Relaxed structures: P-6m2 MoP(10-10) on P42/mnm ZnF2(100)

3 cells of MoP(10-10) on 2 of ZnF2(100), with [0001] along [001]; the film is strained by −1.5% and −3.3% in the plane and +1.6% along its normal. The learned potential PET-MAD placed the film on the substrate, for up to three pairs of terminations. DFT then relaxed up to 6 Å on each side of the interface, with the rest of the substrate held and the rest of the film rigid, and the same atoms of each slab alone.

The interface (32 F, 15 Mo, 15 P and 16 Zn atoms), relaxed in r2SCAN+rVV10:
78
Lattice="3.132 0 0 0 9.3659 0 0 0 46.08" pbc="T T F"
F 3.129 1.724 6.715
F 3.129 6.408 6.715
Zn 1.564 2.306 7.689
Zn 1.564 6.989 7.689
F 3.131 3.37 8.565
F 3.131 8.053 8.565
F 1.568 0.973 9.179
F 1.568 5.656 9.179
Zn 0.001 0.006 10.064
Zn 0.001 4.689 10.064
F 1.568 3.748 10.967
F 1.568 8.43 10.967
F 0 1.41 11.502
F 0 6.093 11.502
Zn 1.566 2.341 12.408
Zn 1.566 7.024 12.408
F 0 3.265 13.332
F 0 7.948 13.332
F 1.566 0.923 13.826
F 1.566 5.606 13.826
Zn 0 0 14.75
Zn 0 4.683 14.75
F 1.566 3.76 15.673
F 1.566 8.443 15.673
F 0 1.418 16.168
F 0 6.101 16.168
Zn 1.566 2.341 17.091
Zn 1.566 7.024 17.091
F 0 3.265 18.015
F 0 7.948 18.015
F 1.566 0.923 18.509
F 1.566 5.606 18.509
Zn 0 0 19.433
Zn 0 4.683 19.433
F 1.566 3.74 20.246
F 1.566 8.391 20.377
F 0 1.415 20.837
F 0.001 6.026 20.97
Zn 1.567 2.417 21.7
Zn 1.567 6.966 21.863
F 0 3.431 22.491
F 0.001 7.964 22.714
F 1.568 1.065 23.13
F 1.566 5.691 23.504
Zn 0.001 0.107 24
Zn 3.131 4.48 24.22
F 1.565 3.392 24.739
F 1.567 8.899 25.014
P 0 4.772 26.949
P 0 1.607 27.036
P 3.131 7.802 27.135
Mo 1.566 3.181 28.106
Mo 1.566 0.045 28.164
Mo 1.566 6.269 28.178
P 0 3.169 29.938
P 0 0.049 29.98
P 0 6.28 29.996
Mo 1.566 1.612 30.951
Mo 1.566 4.716 30.959
Mo 1.566 7.853 30.965
P 0 1.607 32.823
P 0 4.729 32.823
P 0 7.851 32.823
Mo 1.566 0.046 33.791
Mo 1.566 3.168 33.791
Mo 1.566 6.29 33.791
P 3.13 0.048 35.66
P 3.13 3.17 35.66
P 3.13 6.292 35.66
Mo 1.565 1.607 36.627
Mo 1.565 4.729 36.627
Mo 1.565 7.851 36.627
P 3.132 1.606 38.528
P 3.132 4.728 38.528
P 3.132 7.85 38.528
Mo 1.565 0.046 39.301
Mo 1.565 3.168 39.301
Mo 1.565 6.29 39.301

The strained slab of P-6m2 MoP(10-10) alone (15 Mo and 15 P atoms), relaxed in r2SCAN+rVV10:
30
Lattice="3.132 0 0 0 9.3659 0 0 0 25.6" pbc="T T F"
P 3.125 1.783 6.599
P 3.125 4.905 6.599
P 3.125 8.027 6.599
Mo 1.559 0.222 7.723
Mo 1.559 3.344 7.723
Mo 1.559 6.466 7.723
P 3.125 0.222 9.541
P 3.125 3.344 9.541
P 3.125 6.466 9.541
Mo 1.559 1.783 10.527
Mo 1.559 4.905 10.527
Mo 1.559 8.027 10.527
P 3.125 1.783 12.392
P 3.125 4.905 12.392
P 3.125 8.027 12.392
Mo 1.559 0.222 13.361
Mo 1.559 3.344 13.361
Mo 1.559 6.466 13.361
P 3.123 0.224 15.229
P 3.123 3.346 15.229
P 3.123 6.468 15.229
Mo 1.559 1.783 16.196
Mo 1.559 4.905 16.196
Mo 1.559 8.027 16.196
P 3.125 1.782 18.098
P 3.125 4.904 18.098
P 3.125 8.026 18.098
Mo 1.558 0.222 18.87
Mo 1.558 3.344 18.87
Mo 1.558 6.466 18.87
